Relaxed surfaces of SbLi7Se2 (I4/mmm)

Miller indices refer to the conventional cell with roughly a = 4.3 Å, c = 19.0 Å. A slab's termination, or an adsorbate's site, needn't be the most stable one. Unless it was free, the lattice is the bulk crystal's, which may come from another functional.

A (103) slab (42 Li, 6 Sb and 12 Se atoms), relaxed in r2SCAN:
60
Lattice="8.6852 0 0 -2.1713 11.5074 0 0 0 25.0196" pbc="T T F"
Li 0 7.769 7.578
Li 4.343 5.25 7.922
Li 0.002 4.965 7.998
Li 2.182 1.401 8.268
Li 6.505 1.435 8.286
Li 2.279 9.287 8.444
Li 6.406 9.29 8.433
Sb 2.113 6.575 8.845
Se 0.01 2.612 8.896
Se 4.336 2.689 8.868
Sb 6.575 6.576 8.854
Se 0 10.421 8.93
Se 4.343 10.547 9.056
Li 2.169 3.872 9.689
Li 6.517 3.875 9.695
Li 4.341 7.994 9.786
Li -0.012 0.22 9.896
Li 4.353 0.24 9.853
Li 0.005 8.069 10.086
Li 4.341 5.321 10.743
Li 0.002 5.358 10.723
Li 0.003 2.63 11.484
Li 4.34 2.633 11.469
Li -0.008 10.505 11.619
Li 4.348 10.48 11.614
Li 2.17 6.86 11.712
Li 6.516 6.864 11.725
Se 4.333 0.208 12.43
Se 0.008 0.227 12.506
Sb 2.171 4.133 12.51
Sb 6.514 4.133 12.51
Se 4.335 8.039 12.513
Se 0.01 8.058 12.589
Li 2.172 1.406 13.307
Li 6.511 1.402 13.294
Li 2.18 9.268 13.401
Li 6.508 9.293 13.406
Li 4.339 5.636 13.535
Li 0.003 5.633 13.55
Li 0.001 2.944 14.276
Li 4.34 2.908 14.297
Li 4.338 0.196 14.933
Li 4.354 8.046 15.123
Li 0.001 0.272 15.234
Li -0.011 8.026 15.167
Li 2.173 4.393 15.331
Li 6.511 4.39 15.325
Se 6.514 9.226 15.964
Se 4.333 5.654 16.123
Se 2.171 9.352 16.09
Sb 2.23 1.691 16.174
Sb 6.453 1.69 16.166
Se 0.007 5.576 16.151
Li -0.107 10.487 16.575
Li 4.451 10.483 16.586
Li 6.523 6.83 16.733
Li 2.16 6.865 16.752
Li 4.34 3.301 17.022
Li -0.001 3.015 17.098
Li 4.342 0.497 17.442

A (103) slab (21 Li, 3 Sb and 6 Se atoms), relaxed in r2SCAN with the first 10 atoms held:
30
Lattice="4.3426 0 0 -2.1713 11.5074 0 0 0 24.2578" pbc="T T F"
Li 0 0.177 10.72
Li 0 8.043 10.853
Li 2.171 4.401 10.986
Sb 2.171 1.675 11.748
Se 2.171 9.259 11.688
Se 0 5.598 11.808
Li 0 10.456 12.51
Li 2.171 6.814 12.643
Li 0 3.172 12.776
Li 0 0.446 13.538
Li 0 2.835 7.126
Li 2.171 6.776 7.541
Li 0 10.494 7.529
Se 0 0.234 8.148
Sb 2.171 4.099 8.202
Se 0 8.082 8.276
Li 2.171 1.443 8.858
Li 0 5.576 8.966
Li 2.171 9.273 9.013
Li 0 2.922 9.797
Li 2.171 9.235 14.169
Li 0 5.53 14.327
Li 2.171 1.976 14.511
Se 2.171 6.87 15.343
Se 0 3.175 15.442
Li 0 7.978 15.617
Sb 0 10.692 15.567
Li 2.171 4.398 16.034
Li 0 0.817 16.342
Li 2.171 9.418 16.738

A (101) slab (42 Li, 6 Sb and 12 Se atoms), relaxed in r2SCAN:
60
Lattice="8.6852 0 0 -2.1713 9.7316 0 0 0 26.9793" pbc="T T F"
Li 0.001 9.506 7.618
Li -0.182 1.268 7.71
Li 4.516 1.281 7.729
Se 2.172 2.497 7.911
Se 6.514 2.739 7.956
Li 4.315 3.884 8.348
Li 0.031 3.845 8.375
Li 4.345 7.287 8.804
Li -0.002 7.054 9.023
Sb 2.118 8.744 9.235
Sb 6.568 8.744 9.238
Li 6.516 0.72 9.573
Li 2.168 0.847 9.836
Li 2.183 3.625 10.335
Li 6.506 3.624 10.321
Se 0.016 5.072 10.625
Se 4.328 5.129 10.576
Li 2.174 6.521 10.936
Li 6.51 6.511 10.926
Li -0.002 8.332 11.421
Li 4.344 8.319 11.404
Li -0.001 0.326 11.783
Li 4.344 0.323 11.785
Se 6.514 1.704 12.113
Se 2.171 1.737 12.178
Li -0.008 3.166 12.446
Li 4.352 3.17 12.401
Li 4.336 6.025 13.039
Li 0.006 6.021 13.065
Sb 2.171 7.794 13.49
Sb 6.514 7.794 13.49
Li 0.007 9.563 13.941
Li 4.336 9.567 13.915
Li 6.522 2.69 14.533
Li 2.161 2.686 14.579
Se 4.342 4.119 14.802
Se -0.001 4.152 14.867
Li 2.17 5.533 15.194
Li 6.515 5.53 15.197
Li -0.002 7.269 15.575
Li 4.344 7.256 15.558
Li 2.168 9.066 16.044
Li 6.518 9.077 16.053
Se 2.186 0.727 16.404
Se 6.498 0.784 16.355
Li 4.331 2.231 16.644
Li 0.008 2.232 16.658
Li 4.346 5.009 17.143
Li -0.002 5.136 17.407
Sb 2.225 6.844 17.745
Sb 6.459 6.843 17.741
Li 4.344 8.534 17.956
Li -0.002 8.301 18.175
Li 2.198 1.972 18.631
Li 6.483 2.011 18.605
Se 0 3.117 19.023
Se 4.341 3.359 19.068
Li 1.998 4.575 19.25
Li 6.696 4.588 19.269
Li 4.341 6.082 19.361

A (116) slab (35 Li, 5 Sb and 10 Se atoms), relaxed in r2SCAN:
50
Lattice="6.1413 0 0 0 13.2231 0 0 0 23.4195" pbc="T T F"
Li 1.693 0.088 7.149
Li 4.449 0.088 7.149
Sb 3.071 2.522 7.19
Se 3.071 11.23 7.334
Li 0 2.444 7.368
Li 1.74 4.935 7.532
Li 4.401 4.935 7.532
Se 3.071 7.037 7.511
Li 1.711 9.113 7.531
Li 4.43 9.113 7.531
Sb 0 0.394 9.41
Li 1.549 11.249 9.362
Li 4.592 11.249 9.362
Li 3.071 0.365 9.478
Se 0 4.86 9.499
Li 1.554 6.993 9.546
Li 4.587 6.993 9.546
Se 0 9.132 9.47
Li 1.585 2.761 9.613
Li 4.556 2.761 9.613
Li 1.546 9.094 11.585
Li 4.595 9.094 11.585
Se 3.071 2.739 11.734
Li 1.534 4.86 11.71
Li 4.607 4.86 11.71
Se 3.071 6.981 11.686
Li 0 11.472 11.71
Sb 3.071 11.472 11.71
Li 1.546 0.627 11.835
Li 4.595 0.627 11.835
Li 1.585 6.96 13.807
Li 4.556 6.96 13.807
Se 0 0.589 13.95
Li 1.554 2.727 13.873
Li 4.587 2.727 13.873
Se 0 4.86 13.92
Li 3.071 9.355 13.941
Sb 0 9.327 14.01
Li 1.549 11.695 14.058
Li 4.592 11.695 14.058
Li 1.711 0.607 15.888
Li 4.43 0.607 15.888
Se 3.071 2.684 15.908
Li 1.74 4.786 15.887
Li 4.401 4.786 15.887
Li 0 7.276 16.051
Se 3.071 11.713 16.086
Sb 3.071 7.199 16.229
Li 1.693 9.633 16.271
Li 4.449 9.633 16.271

A (102) slab (42 Li, 6 Sb and 12 Se atoms), relaxed in r2SCAN with the first 27 atoms held:
60
Lattice="4.3426 0 0 0 20.866 0 0 0 26.8816" pbc="T T F"
Li 2.171 3.359 11.089
Li 2.171 13.792 11.089
Se 2.171 19.319 11.231
Li 0 5.01 11.845
Li 0 10.227 11.845
Sb 0 15.443 11.845
Li 0 20.66 11.845
Se 2.171 11.568 12.459
Li 2.171 6.662 12.601
Li 2.171 17.095 12.601
Li 0 2.455 13.063
Li 0 12.888 13.063
Se 0 7.982 13.205
Sb 2.171 4.107 13.819
Li 2.171 9.323 13.819
Li 2.171 14.54 13.819
Li 2.171 19.756 13.819
Se 0 0.231 14.433
Li 0 5.758 14.575
Li 0 16.191 14.575
Li 2.171 1.551 15.037
Li 2.171 11.984 15.037
Se 2.171 17.511 15.179
Li 0 3.203 15.793
Li 0 8.419 15.793
Sb 0 13.636 15.793
Li 0 18.852 15.793
Li 2.171 15.376 7.125
Li 2.171 18.329 7.194
Sb 0 17.01 7.784
Li 0 11.948 8.155
Se 2.171 13.238 8.564
Li 2.171 8.349 8.816
Li 0 14.603 9.108
Li 0 4.379 9.159
Se 0 9.726 9.318
Li 2.171 16.572 9.629
Li 2.171 11.038 9.862
Sb 2.171 5.833 9.954
Li 2.171 0.715 10.115
Li 0 18.134 10.377
Li 0 7.447 10.46
Se 0 2.029 10.556
Li 2.171 4.905 16.491
Se 2.171 9.844 16.514
Li 2.171 15.389 16.519
Li 0 11.026 16.764
Li 0 0.648 16.889
Se 0 6.214 17.205
Li 2.171 12.884 17.516
Li 2.171 7.542 17.607
Li 2.171 17.921 17.695
Sb 2.171 2.321 18.006
Li 0 14.694 18.368
Se 0 19.39 18.42
Li 0 4.077 18.497
Li 2.171 20.54 18.55
Se 2.171 15.778 19.061
Li 0 1.304 19.389
Li 0 17.108 19.576
